Relaxed structures from a DFT study of interstitial H in amorphous In-Ga oxide (In:Ga = 3:1)

They can include metastable forms and reference structures, such as a clean host or a free molecule. Learned potentials proposed many of the starting structures, and made any amorphous part.

A periodic cell (Ga18HIn54O108, charge +1), relaxed in r2SCAN:
181
Lattice="13.2593 0 0 0 13.2593 0 0 0 13.2593" pbc="T T T"
In 4.898 10.465 0.044
O 9.762 12.463 0.112
O 1.604 7.751 0.175
In 4.388 1.313 0.322
O 2.128 2.358 0.291
Ga 5.373 4.584 0.385
In 8.523 10.635 0.44
O 0.264 0.063 0.52
In 3.51 7.097 0.558
O 0.262 4.762 0.795
O 11.458 6.799 0.834
In 11.646 11.509 0.792
Ga 1.975 4.06 0.938
O 7.227 4.135 0.91
O 10.437 9.731 0.857
O 5.407 6.323 0.953
Ga 1.588 12.01 0.984
O 10.133 4.48 1.219
O 8.756 6.739 1.246
O 3.18 13.132 1.242
O 0.24 10.68 1.341
O 4.817 3.111 1.435
In 6.879 7.666 1.38
O 6.007 0.517 1.529
O 11.726 2.151 1.558
O 8.677 1.168 1.861
In 6.913 2.341 2.1
Ga 8.451 5.043 2.073
O 4.717 10.51 2.074
In 10.54 8.149 2.24
In 12.027 5.167 2.302
O 7.903 11.198 2.356
In 12.929 0.697 2.456
O 2.599 4.622 2.579
O 3.239 7.433 2.64
O 11.265 12.536 2.709
In 5.92 12.053 2.795
In 10.163 2.517 2.851
O 1.315 12.473 2.944
Ga 2.887 0.241 3.015
In 9.026 12.758 3.132
O 8.408 3.58 3.249
O 0.221 6.426 3.214
O 6.312 8.431 3.191
Ga 2.016 6.215 3.335
In 0.327 10.507 3.44
In 4.043 3.328 3.522
O 11.988 9.079 3.529
H 8.546 9.603 3.456
O 2.508 1.911 3.566
O 10.712 6.467 3.626
In 4.16 9.056 3.567
O 11.56 3.809 3.814
O 7.717 5.966 3.817
O 9.186 8.943 3.791
O 6.046 2.435 3.969
O 4.321 12.943 4.008
O 2.045 9.6 4.235
O 9.917 1.108 4.421
O 5.082 4.963 4.387
O 7.083 12.807 4.393
O 12.654 1.146 4.463
Ga 6.724 7.365 4.618
In 6.949 4.104 4.94
In 12.428 6.957 4.938
In 10.774 10.008 4.912
Ga 11.355 13.044 4.89
O 9.705 11.817 4.964
Ga 12.563 2.957 5.085
O 4.687 10.351 5.107
O 12.532 11.509 5.072
O 2.324 6.13 5.155
O 1.078 3.281 5.316
In 9.364 6.077 5.261
O 5.025 7.653 5.347
In 5.806 0.977 5.48
Ga 4.122 6.066 5.48
Ga 2.285 1.934 5.639
In 3.408 11.887 5.627
O 4.111 2.337 5.695
O 1.969 0.157 5.871
O 8.794 4.107 5.992
O 13.105 8.591 6.014
Ga 1.602 9.103 5.97
In 9.444 2.054 6.194
O 12.888 5.309 6.204
In 7.875 11.902 6.153
O 7.563 6.895 6.275
O 11.415 2.88 6.543
O 10.799 6.937 6.455
O 7.679 0.755 6.7
O 1.863 10.866 6.737
O 11.418 0.022 6.807
In 1.541 4.759 6.794
O 7.197 10.025 6.808
In 0.367 12.512 6.829
O 5 12.754 6.757
O 6.405 3.278 6.883
In 5.133 9.352 6.87
O 10.363 9.84 6.906
O 3.916 5.299 7.136
O 2.955 8.47 7.075
O 2.334 2.831 7.544
In 4.454 3.317 7.619
In 11.431 4.958 7.617
In 11.753 8.491 7.83
Ga 7.091 6.954 8.098
In 10.893 11.624 8.099
O 8.779 11.903 8.203
O 9.509 2.008 8.306
In 7.916 3.742 8.281
O 5.45 7.846 8.342
In 11.699 1.637 8.386
In 8.578 9.713 8.411
O 12.931 11.273 8.367
O 0.352 0.711 8.53
O 9.566 4.925 8.547
In 3.386 6.905 8.471
O 4.347 10.525 8.516
Ga 4.636 12.379 8.496
O 1.604 5.79 8.609
O 0.406 8.688 8.638
In 2.078 9.977 8.685
In 8.044 0.63 8.902
O 12.262 3.564 8.993
O 6.762 5.38 9.012
O 11.702 6.644 9.118
O 8.478 7.697 9.122
O 3.033 12.937 9.136
In 2.149 1.605 9.29
O 10.639 9.712 9.392
O 5.988 13.209 9.515
O 4.251 2.553 9.557
O 11.202 13.114 9.732
In 0.421 7.053 9.81
O 7.174 2.477 9.857
O 2.887 8.434 10.021
O 6.994 9.888 9.957
O 4.092 5.791 10.099
In 9.878 6.139 10.143
In 13.202 12.306 10.197
In 4.939 8.996 10.321
O 1.549 10.829 10.533
Ga 5.504 1.612 10.586
Ga 5.852 5.757 10.591
O 1.608 3.006 10.75
In 12.943 3.959 10.843
In 6.75 11.706 10.9
O 8.299 13.13 10.889
In 2.83 4.575 11.054
O 6.207 7.45 11.121
O 1.292 0.307 11.208
O 4.768 10.98 11.244
In 3.014 12.28 11.217
O 0.902 5.642 11.3
In 7.985 8.491 11.317
In 10.125 12.265 11.301
In 11.173 9.309 11.434
O 4.154 0.716 11.636
O 13.015 8.277 11.552
O 9.184 10.306 11.628
O 8.678 5.313 11.742
O 5.771 4.403 11.824
O 9.906 7.58 11.752
O 11.971 11.3 11.841
In 7.71 3.45 11.866
O 11.339 4.964 11.941
O 12.527 2.24 11.963
In 1.874 9.254 12.004
O 6.382 1.783 12.343
O 9.213 2.15 12.432
Ga 0.83 1.466 12.572
O 4.035 8.702 12.558
Ga 9.994 6.006 13.034
In 13.221 6.608 12.971
O 2.603 11.059 13.003
O 6.816 11.853 12.983
In 7.96 0.503 13.132
In 10.958 3 13.058
O 3.277 4.995 13.106
O 7.071 9.129 13.231

A periodic cell (Ga18HIn54O108, charge +1), relaxed in HSE06:
181
Lattice="13.2593 0 0 0 13.2593 0 0 0 13.2593" pbc="T T T"
In 4.878 10.451 0.05
O 1.595 7.739 0.125
O 9.777 12.456 0.088
In 4.391 1.31 0.328
O 2.121 2.381 0.273
Ga 5.39 4.59 0.382
In 8.52 10.647 0.444
O 0.266 0.07 0.523
In 3.491 7.098 0.571
O 0.273 4.797 0.829
O 11.449 6.815 0.84
In 11.628 11.465 0.786
Ga 1.974 4.072 0.937
O 7.223 4.121 0.916
O 5.395 6.329 0.942
O 10.402 9.736 0.901
Ga 1.581 12.024 0.986
O 10.142 4.486 1.235
O 8.734 6.72 1.233
O 3.159 13.159 1.25
O 4.813 3.119 1.414
In 6.876 7.658 1.367
O 0.231 10.703 1.355
O 5.971 0.532 1.552
O 11.686 2.122 1.56
O 8.662 1.153 1.86
In 6.913 2.331 2.097
Ga 8.454 5.03 2.061
O 4.741 10.508 2.072
In 12.022 5.187 2.31
In 10.556 8.156 2.259
In 12.875 0.659 2.438
O 7.901 11.22 2.351
O 2.614 4.624 2.576
O 3.209 7.445 2.64
O 11.242 12.509 2.688
In 5.925 12.064 2.78
In 10.16 2.521 2.864
O 1.303 12.491 2.941
Ga 2.878 0.247 3.025
In 9.031 12.76 3.131
O 8.403 3.567 3.234
O 6.289 8.388 3.178
Ga 2.015 6.2 3.348
O 0.22 6.409 3.253
H 8.566 9.621 3.437
In 0.324 10.519 3.443
In 4.067 3.339 3.5
O 11.988 9.109 3.529
O 2.568 1.92 3.604
O 10.718 6.479 3.641
In 4.159 9.052 3.56
O 11.583 3.8 3.798
O 7.719 5.947 3.825
O 9.197 8.964 3.783
O 6.047 2.431 3.968
O 4.306 12.91 4.005
O 2.031 9.61 4.236
O 9.91 1.112 4.43
O 12.632 1.138 4.432
O 5.088 4.945 4.409
O 7.072 12.789 4.397
Ga 6.702 7.331 4.607
In 6.958 4.087 4.94
In 10.773 10.027 4.9
Ga 11.353 13.048 4.908
In 12.429 6.923 4.967
O 9.705 11.83 4.965
Ga 12.564 2.935 5.076
O 4.646 10.323 5.119
O 12.534 11.517 5.069
O 2.336 6.088 5.161
O 1.07 3.253 5.346
In 9.355 6.082 5.261
O 5.017 7.636 5.348
In 5.788 0.939 5.455
Ga 4.126 6.048 5.501
In 3.4 11.88 5.633
Ga 2.313 1.934 5.652
O 4.146 2.301 5.741
O 1.97 0.155 5.875
O 8.811 4.106 5.957
O 13.118 8.556 6.019
Ga 1.6 9.108 5.968
In 9.435 2.071 6.192
O 12.889 5.3 6.247
In 7.886 11.918 6.153
O 7.562 6.907 6.266
O 11.418 2.862 6.537
O 10.796 6.913 6.453
O 7.659 0.765 6.695
O 11.452 0.006 6.817
In 1.541 4.748 6.807
O 7.189 10.061 6.825
O 1.863 10.863 6.751
In 0.379 12.518 6.841
O 4.982 12.737 6.757
O 6.421 3.355 6.901
In 5.13 9.357 6.868
O 10.389 9.843 6.891
O 2.94 8.47 7.087
O 3.92 5.298 7.159
O 2.352 2.846 7.546
In 4.471 3.315 7.621
In 11.421 4.933 7.627
In 11.745 8.475 7.804
Ga 7.083 6.965 8.083
In 10.917 11.612 8.1
O 8.81 11.914 8.177
O 9.513 1.99 8.288
In 7.907 3.75 8.303
O 5.448 7.857 8.327
In 11.703 1.623 8.377
In 8.572 9.74 8.406
O 12.951 11.293 8.382
O 0.363 0.726 8.533
O 9.555 4.92 8.535
In 3.379 6.91 8.478
O 4.355 10.524 8.522
Ga 4.638 12.379 8.498
O 1.594 5.819 8.6
O 0.376 8.69 8.655
In 2.058 9.958 8.688
In 8.053 0.625 8.892
O 12.216 3.546 9.015
O 6.788 5.412 9.039
O 11.664 6.644 9.108
O 8.464 7.726 9.098
O 3.05 12.949 9.159
In 2.166 1.615 9.281
O 10.627 9.716 9.367
O 4.282 2.5 9.523
O 6.002 13.196 9.515
O 11.22 13.095 9.738
In 0.373 7.041 9.796
O 7.195 2.472 9.855
O 2.914 8.45 10.02
O 7.014 9.923 9.968
O 4.085 5.777 10.094
In 9.813 6.183 10.095
In 13.214 12.308 10.206
In 4.954 9.035 10.278
O 1.565 10.824 10.535
Ga 5.517 1.596 10.585
Ga 5.841 5.785 10.593
O 1.617 3.038 10.704
In 12.931 3.939 10.844
In 6.746 11.729 10.92
O 8.323 13.116 10.865
In 2.781 4.629 11.064
O 6.2 7.489 11.094
O 1.295 0.304 11.217
In 3.017 12.286 11.222
O 0.861 5.638 11.281
In 7.975 8.522 11.328
O 4.778 10.977 11.267
In 10.134 12.239 11.29
In 11.174 9.292 11.382
O 12.987 8.253 11.536
O 9.207 10.29 11.64
O 4.181 0.697 11.655
O 8.72 5.286 11.718
O 9.887 7.578 11.724
O 5.806 4.435 11.829
O 11.967 11.271 11.834
In 7.718 3.449 11.858
O 12.541 2.252 11.988
O 11.382 4.948 12.006
In 1.902 9.252 11.995
O 6.409 1.778 12.333
O 9.222 2.172 12.442
Ga 0.83 1.459 12.585
O 4.021 8.701 12.59
Ga 10.006 6.002 13.02
In 13.199 6.602 12.96
O 2.6 11.071 13.005
O 6.848 11.881 12.984
In 8.005 0.515 13.11
In 10.966 3.009 13.072
O 3.257 5.017 13.098
O 7.08 9.134 13.241

A periodic cell (Ga18In54O108), relaxed in r2SCAN:
180
Lattice="13.2593 0 0 0 13.2593 0 0 0 13.2593" pbc="T T T"
O 1.599 7.73 0.138
In 4.899 10.458 0.052
O 9.766 12.434 0.134
In 4.369 1.304 0.327
O 2.099 2.337 0.294
Ga 5.378 4.554 0.363
O 0.237 0.004 0.539
In 3.497 7.079 0.533
In 8.469 10.633 0.481
O 0.258 4.751 0.77
O 11.461 6.812 0.832
Ga 1.973 4.05 0.921
O 7.231 4.136 0.912
O 5.391 6.3 0.877
In 11.581 11.438 0.863
Ga 1.544 11.944 1.048
O 10.288 9.728 1.105
O 10.139 4.484 1.2
O 8.758 6.747 1.236
O 3.143 13.127 1.23
In 6.853 7.636 1.306
O 4.8 3.109 1.418
O 5.987 0.543 1.527
O 11.708 2.081 1.532
O 0.158 10.635 1.467
O 8.672 1.163 1.852
In 6.918 2.349 2.11
Ga 8.449 5.041 2.102
O 4.646 10.585 2.063
In 12.067 5.162 2.296
In 10.395 8.028 2.302
O 7.823 11.29 2.341
In 12.914 0.656 2.478
O 2.586 4.634 2.56
O 3.249 7.448 2.604
In 10.179 2.493 2.849
In 5.882 12.095 2.815
O 11.243 12.516 2.775
Ga 2.86 0.25 3.002
O 6.239 8.462 3.043
O 1.3 12.466 2.964
O 8.44 3.554 3.246
O 0.246 6.464 3.207
In 8.986 12.768 3.16
Ga 2.043 6.239 3.33
In 4.042 3.346 3.516
In 4.177 9.071 3.53
O 2.51 1.927 3.568
O 10.753 6.354 3.595
In 0.163 10.461 3.573
O 11.706 9.076 3.686
O 11.634 3.748 3.757
O 7.677 5.941 3.751
O 6.056 2.488 3.97
O 4.3 12.988 4.004
O 8.858 8.307 4.233
O 1.998 9.584 4.189
O 9.92 1.076 4.426
O 5.062 4.963 4.362
O 7.053 12.871 4.419
O 12.662 1.121 4.485
Ga 7.014 7.641 4.517
In 6.962 4.198 4.927
In 12.429 7.004 4.919
In 10.183 9.761 4.918
Ga 11.346 12.979 4.891
O 9.626 11.758 4.977
Ga 12.593 2.926 5.07
O 2.417 6.191 5.139
O 4.675 10.378 5.084
In 9.346 6.201 5.23
O 12.591 11.576 5.158
O 1.097 3.308 5.306
O 5.195 7.732 5.286
Ga 4.244 6.169 5.442
In 5.842 1.075 5.521
Ga 2.304 1.964 5.636
In 3.445 11.934 5.632
O 4.121 2.365 5.705
O 2.018 0.196 5.932
Ga 1.671 9.109 5.942
O 8.817 4.126 5.982
O 13.19 8.585 6.011
In 9.476 2.074 6.183
O 12.927 5.368 6.198
In 7.795 11.958 6.191
O 7.536 6.799 6.289
O 10.834 6.983 6.437
O 11.444 2.91 6.527
O 7.703 0.799 6.73
In 1.59 4.826 6.736
O 1.91 10.876 6.73
O 11.338 0.062 6.806
In 5.16 9.345 6.833
O 7.224 10.02 6.777
In 0.389 12.515 6.81
O 5.072 12.769 6.759
O 6.413 3.282 6.858
O 10.325 9.837 6.945
O 3.023 8.477 7.048
O 4.003 5.369 7.098
O 2.354 2.896 7.54
In 4.47 3.379 7.613
In 11.448 4.985 7.579
In 11.81 8.537 7.783
Ga 7.113 6.942 8.087
In 10.879 11.655 8.066
In 7.943 3.76 8.238
O 8.756 11.916 8.216
O 9.538 2.037 8.31
O 12.916 11.287 8.344
In 11.709 1.654 8.373
O 5.488 7.871 8.355
In 8.585 9.722 8.416
O 0.355 0.722 8.507
O 9.591 4.947 8.531
In 3.442 6.921 8.461
O 4.386 10.543 8.498
Ga 4.652 12.398 8.493
O 1.659 5.812 8.58
O 0.442 8.714 8.647
In 2.13 9.989 8.667
In 8.082 0.657 8.929
O 12.257 3.585 8.985
O 6.785 5.376 9.021
O 11.719 6.677 9.092
O 8.487 7.71 9.134
O 3.049 12.952 9.14
In 2.161 1.62 9.253
O 10.657 9.749 9.382
O 4.268 2.571 9.543
O 6 13.232 9.52
O 7.198 2.495 9.839
In 0.44 7.042 9.77
O 11.208 13.1 9.752
O 2.925 8.45 10.004
O 7.016 9.913 9.976
O 4.118 5.803 10.1
In 9.906 6.142 10.132
In 13.198 12.29 10.187
In 4.973 9.005 10.32
O 1.562 10.834 10.508
Ga 5.511 1.63 10.582
Ga 5.879 5.758 10.594
O 1.622 3.01 10.708
In 12.96 3.94 10.834
In 6.73 11.735 10.902
O 8.324 13.115 10.902
In 2.839 4.576 11.018
O 6.233 7.451 11.13
O 1.27 0.299 11.209
In 2.995 12.291 11.239
O 0.909 5.637 11.269
In 8.014 8.497 11.314
O 4.751 10.989 11.254
In 10.142 12.227 11.325
In 11.211 9.288 11.36
O 13.039 8.265 11.52
O 4.15 0.727 11.632
O 8.698 5.309 11.737
O 9.939 7.572 11.742
O 9.233 10.266 11.69
In 7.731 3.444 11.85
O 5.788 4.386 11.805
O 11.368 4.97 11.929
O 11.979 11.253 11.887
O 12.537 2.234 11.969
In 1.886 9.24 11.973
O 6.398 1.779 12.325
O 9.227 2.141 12.422
Ga 0.799 1.408 12.612
O 4.035 8.702 12.551
In 13.205 6.595 12.941
Ga 10.017 5.99 13.031
O 2.534 11.038 13.014
O 6.806 11.87 12.975
In 7.969 0.501 13.138
In 10.966 2.997 13.06
O 3.264 4.971 13.076
O 7.036 9.144 13.196

A periodic cell (Ga18In54O108), relaxed in HSE06:
180
Lattice="13.2593 0 0 0 13.2593 0 0 0 13.2593" pbc="T T T"
O 1.589 7.723 0.1
In 4.887 10.437 0.054
O 9.776 12.425 0.115
In 4.368 1.312 0.331
O 2.1 2.364 0.274
Ga 5.415 4.569 0.367
O 0.245 0.021 0.54
In 3.481 7.083 0.546
In 8.462 10.645 0.481
O 0.271 4.785 0.803
O 11.456 6.823 0.829
Ga 1.976 4.066 0.921
O 7.234 4.135 0.934
O 5.385 6.316 0.867
In 11.555 11.397 0.861
Ga 1.538 11.964 1.049
O 10.253 9.728 1.138
O 10.146 4.498 1.21
O 8.749 6.744 1.238
O 3.136 13.153 1.236
In 6.855 7.635 1.304
O 4.801 3.126 1.397
O 5.961 0.569 1.541
O 11.674 2.063 1.537
O 0.141 10.665 1.482
O 8.661 1.15 1.853
In 6.928 2.346 2.111
Ga 8.462 5.037 2.104
O 4.679 10.576 2.058
In 12.065 5.175 2.303
In 10.402 8.023 2.304
O 7.817 11.317 2.328
In 12.869 0.623 2.459
O 2.604 4.639 2.557
O 3.226 7.459 2.608
In 5.883 12.114 2.789
O 11.218 12.499 2.761
In 10.18 2.488 2.868
Ga 2.855 0.26 3.008
O 6.228 8.425 3.044
O 1.295 12.49 2.953
O 8.448 3.542 3.238
O 0.249 6.444 3.244
In 8.989 12.765 3.159
Ga 2.046 6.228 3.346
In 4.07 3.362 3.493
In 4.182 9.066 3.523
O 2.575 1.938 3.601
O 10.761 6.366 3.603
In 0.149 10.458 3.573
O 11.649 3.743 3.744
O 11.687 9.096 3.683
O 7.688 5.924 3.764
O 6.061 2.483 3.97
O 4.29 12.955 3.999
O 8.848 8.303 4.243
O 1.966 9.583 4.19
O 9.908 1.07 4.439
O 12.632 1.117 4.449
O 5.07 4.944 4.388
O 7.043 12.847 4.419
Ga 7.011 7.62 4.518
In 6.972 4.182 4.932
In 12.433 6.972 4.942
In 10.168 9.751 4.916
Ga 11.345 12.973 4.898
O 9.626 11.749 4.97
Ga 12.593 2.908 5.06
O 2.433 6.152 5.146
O 4.616 10.346 5.097
O 12.611 11.589 5.146
In 9.343 6.205 5.228
O 1.09 3.281 5.332
O 5.198 7.719 5.294
In 5.823 1.03 5.49
Ga 4.254 6.155 5.463
Ga 2.333 1.965 5.647
In 3.431 11.93 5.636
O 4.157 2.328 5.752
O 2.013 0.196 5.926
Ga 1.661 9.117 5.944
O 8.834 4.128 5.958
O 13.189 8.555 6.019
In 9.463 2.092 6.177
O 12.926 5.357 6.235
In 7.814 11.969 6.186
O 7.544 6.808 6.291
O 10.833 6.961 6.432
O 11.445 2.891 6.518
O 7.678 0.805 6.72
In 1.588 4.815 6.746
O 1.908 10.873 6.745
O 11.375 0.034 6.811
In 5.15 9.348 6.83
O 7.208 10.056 6.793
In 0.393 12.518 6.814
O 5.045 12.753 6.758
O 6.431 3.357 6.877
O 10.336 9.831 6.937
O 4.011 5.371 7.122
O 3.002 8.477 7.059
O 2.373 2.912 7.538
In 4.489 3.378 7.613
In 11.442 4.957 7.59
In 11.799 8.518 7.764
Ga 7.102 6.953 8.078
In 10.903 11.64 8.073
O 8.787 11.927 8.187
O 9.544 2.011 8.284
In 7.936 3.771 8.256
O 5.481 7.88 8.341
In 11.714 1.637 8.355
In 8.579 9.747 8.409
O 12.938 11.306 8.358
O 0.367 0.736 8.504
O 9.588 4.933 8.529
In 3.431 6.924 8.466
O 4.389 10.54 8.507
Ga 4.652 12.397 8.495
O 1.644 5.84 8.57
O 0.409 8.716 8.659
In 2.105 9.971 8.671
In 8.09 0.651 8.915
O 12.224 3.563 8.997
O 6.815 5.407 9.052
O 11.684 6.676 9.084
O 8.472 7.739 9.115
In 2.176 1.631 9.239
O 3.064 12.966 9.163
O 10.644 9.756 9.37
O 4.299 2.52 9.506
O 6.013 13.217 9.519
O 7.221 2.489 9.831
In 0.397 7.035 9.758
O 11.227 13.078 9.76
O 2.945 8.462 10.003
O 7.033 9.946 9.98
O 4.109 5.781 10.089
In 9.842 6.187 10.087
In 13.212 12.295 10.194
In 4.982 9.046 10.272
O 1.577 10.83 10.512
Ga 5.521 1.611 10.578
Ga 5.864 5.786 10.597
O 1.63 3.039 10.665
In 12.945 3.919 10.831
In 6.732 11.754 10.918
O 8.348 13.103 10.876
In 2.787 4.629 11.032
O 6.221 7.492 11.1
O 1.274 0.296 11.218
O 0.866 5.633 11.249
In 3 12.296 11.245
In 8.001 8.527 11.321
In 11.209 9.274 11.328
O 4.762 10.986 11.276
In 10.15 12.202 11.317
O 13.015 8.245 11.508
O 4.177 0.709 11.652
O 8.739 5.284 11.715
O 9.917 7.57 11.716
O 9.244 10.253 11.703
In 7.742 3.441 11.824
O 5.829 4.422 11.816
O 11.97 11.224 11.887
O 12.55 2.247 11.993
O 11.404 4.945 11.987
In 1.903 9.244 11.973
O 6.425 1.779 12.305
O 9.234 2.162 12.435
Ga 0.806 1.41 12.619
O 4.014 8.703 12.58
In 13.193 6.59 12.933
Ga 10.031 5.978 13.016
O 2.525 11.051 13.018
O 6.836 11.899 12.972
In 8.007 0.515 13.12
In 10.972 3.003 13.074
O 3.238 5.003 13.066
O 7.037 9.15 13.208

A periodic cell (Ga18HIn54O108, charge +1), relaxed in r2SCAN:
181
Lattice="13.2593 0 0 0 13.2593 0 0 0 13.2593" pbc="T T T"
O 9.883 12.412 0.016
O 1.532 7.668 0.135
In 4.727 10.32 0.118
O 2.054 2.293 0.301
Ga 5.363 4.539 0.321
In 4.105 1.337 0.357
In 3.428 7.006 0.518
O 0.178 13.208 0.54
In 8.417 10.699 0.56
O 0.206 4.682 0.752
O 5.355 6.284 0.845
O 11.436 6.855 0.828
In 11.572 11.422 0.843
Ga 1.93 4.026 0.902
O 7.214 4.134 0.854
H 6.204 13.103 0.853
Ga 1.483 11.879 1.067
O 10.125 4.523 1.174
O 8.704 6.771 1.184
In 6.793 7.657 1.26
O 10.214 9.802 1.263
O 3.027 13.078 1.253
O 4.815 3.052 1.378
O 11.656 2.044 1.506
O 0.116 10.58 1.493
O 5.766 0.375 1.584
O 8.605 1.111 1.772
In 6.872 2.284 1.978
Ga 8.417 5.047 2.052
O 4.527 10.528 2.111
In 12.031 5.166 2.287
In 10.345 8.043 2.328
O 7.736 11.26 2.433
In 12.86 0.63 2.47
O 2.585 4.582 2.53
O 3.227 7.39 2.591
In 10.138 2.476 2.821
O 11.188 12.511 2.792
Ga 2.785 0.187 3.044
O 6.22 8.452 3.028
O 1.221 12.424 2.99
In 5.795 11.855 3.087
O 8.393 3.523 3.158
O 0.253 6.41 3.182
In 8.933 12.751 3.177
Ga 2.045 6.174 3.327
In 4.041 3.307 3.507
O 2.497 1.897 3.553
O 10.724 6.335 3.567
In 4.139 8.99 3.563
In 0.139 10.419 3.601
O 11.613 3.718 3.73
O 7.681 5.928 3.718
O 11.691 9.026 3.757
O 6.045 2.423 3.877
O 4.242 12.969 4.035
O 8.848 8.304 4.228
O 2.032 9.582 4.18
O 5.079 4.933 4.318
O 9.876 1.06 4.395
O 12.64 1.092 4.476
Ga 7.017 7.625 4.486
O 7.027 12.876 4.46
In 6.977 4.143 4.842
In 12.424 7 4.851
Ga 11.322 12.941 4.864
Ga 12.581 2.894 5.039
In 10.161 9.714 5.009
O 4.767 10.417 5.026
O 9.618 11.721 5.004
O 2.45 6.134 5.128
In 9.336 6.169 5.212
O 12.569 11.544 5.181
O 1.078 3.292 5.305
O 5.187 7.726 5.266
Ga 4.283 6.128 5.428
In 5.862 1.126 5.548
Ga 2.307 1.964 5.627
O 4.123 2.388 5.678
In 3.474 11.933 5.69
O 2.03 0.198 5.939
O 8.816 4.103 5.925
Ga 1.728 9.107 5.929
O 0.008 8.546 5.954
In 9.507 2.057 6.177
O 12.936 5.415 6.199
In 7.797 11.989 6.213
O 7.545 6.811 6.266
O 10.839 7.013 6.359
O 11.458 2.917 6.515
O 7.711 0.846 6.726
In 1.588 4.819 6.713
O 1.934 10.874 6.722
O 11.328 0.092 6.776
O 6.411 3.276 6.817
In 5.202 9.359 6.817
O 7.249 10.039 6.801
In 0.389 12.528 6.79
O 5.097 12.799 6.787
O 3.083 8.499 7.023
O 4.075 5.381 7.103
O 10.387 9.785 7.068
O 2.382 2.903 7.53
In 11.454 4.963 7.544
In 4.486 3.388 7.619
In 11.919 8.456 7.638
In 10.905 11.694 8.038
Ga 7.155 6.981 8.066
In 7.948 3.771 8.198
O 8.766 11.984 8.152
O 9.551 2.073 8.302
O 12.943 11.282 8.323
In 11.718 1.65 8.396
O 9.581 5.005 8.445
In 3.48 6.936 8.436
O 5.532 7.904 8.355
O 0.381 0.727 8.486
O 1.692 5.825 8.535
In 8.556 9.826 8.493
O 4.426 10.561 8.512
Ga 4.701 12.417 8.528
O 0.449 8.718 8.634
In 2.141 10.004 8.661
In 8.102 0.683 8.924
O 12.253 3.599 8.974
O 6.843 5.415 9.018
O 11.713 6.731 9.044
O 8.502 7.784 9.136
In 2.184 1.606 9.228
O 3.088 12.951 9.175
O 4.296 2.592 9.573
O 10.438 10.217 9.634
O 6.024 13.252 9.577
In 0.458 7.016 9.732
O 11.265 13.13 9.741
O 7.215 2.518 9.826
O 2.948 8.462 9.957
O 4.143 5.829 10.084
In 9.871 6.198 10.057
O 7.013 10.003 10.057
In 13.215 12.27 10.179
In 4.986 9.043 10.306
O 1.586 10.824 10.507
Ga 5.56 1.667 10.636
Ga 5.901 5.787 10.573
O 1.662 2.989 10.681
In 13.019 3.934 10.795
O 8.427 13.059 10.832
In 2.903 4.538 10.964
In 6.705 11.818 11.039
O 1.287 0.269 11.227
O 0.966 5.62 11.229
O 6.242 7.476 11.151
In 10.168 11.972 11.153
In 3.009 12.278 11.266
In 7.988 8.536 11.367
In 11.234 9.241 11.371
O 4.769 10.993 11.376
O 13.05 8.22 11.466
O 4.213 0.716 11.683
O 8.738 5.346 11.692
O 9.953 7.578 11.695
In 7.756 3.502 11.829
O 5.78 4.386 11.762
O 12.573 2.253 11.948
O 11.467 5.053 11.943
O 9.192 10.163 11.903
O 12.04 11.159 11.887
In 1.83 9.189 11.958
O 6.55 1.776 12.349
O 9.384 2.308 12.283
O 3.945 8.613 12.508
Ga 0.749 1.341 12.621
In 8.357 0.609 12.915
In 13.152 6.524 12.888
Ga 10.017 6.037 13.006
O 2.488 10.977 13.03
In 11.081 3.112 13.062
O 3.255 4.894 13.055
O 6.957 12.149 13.069
O 6.863 9.274 13.243
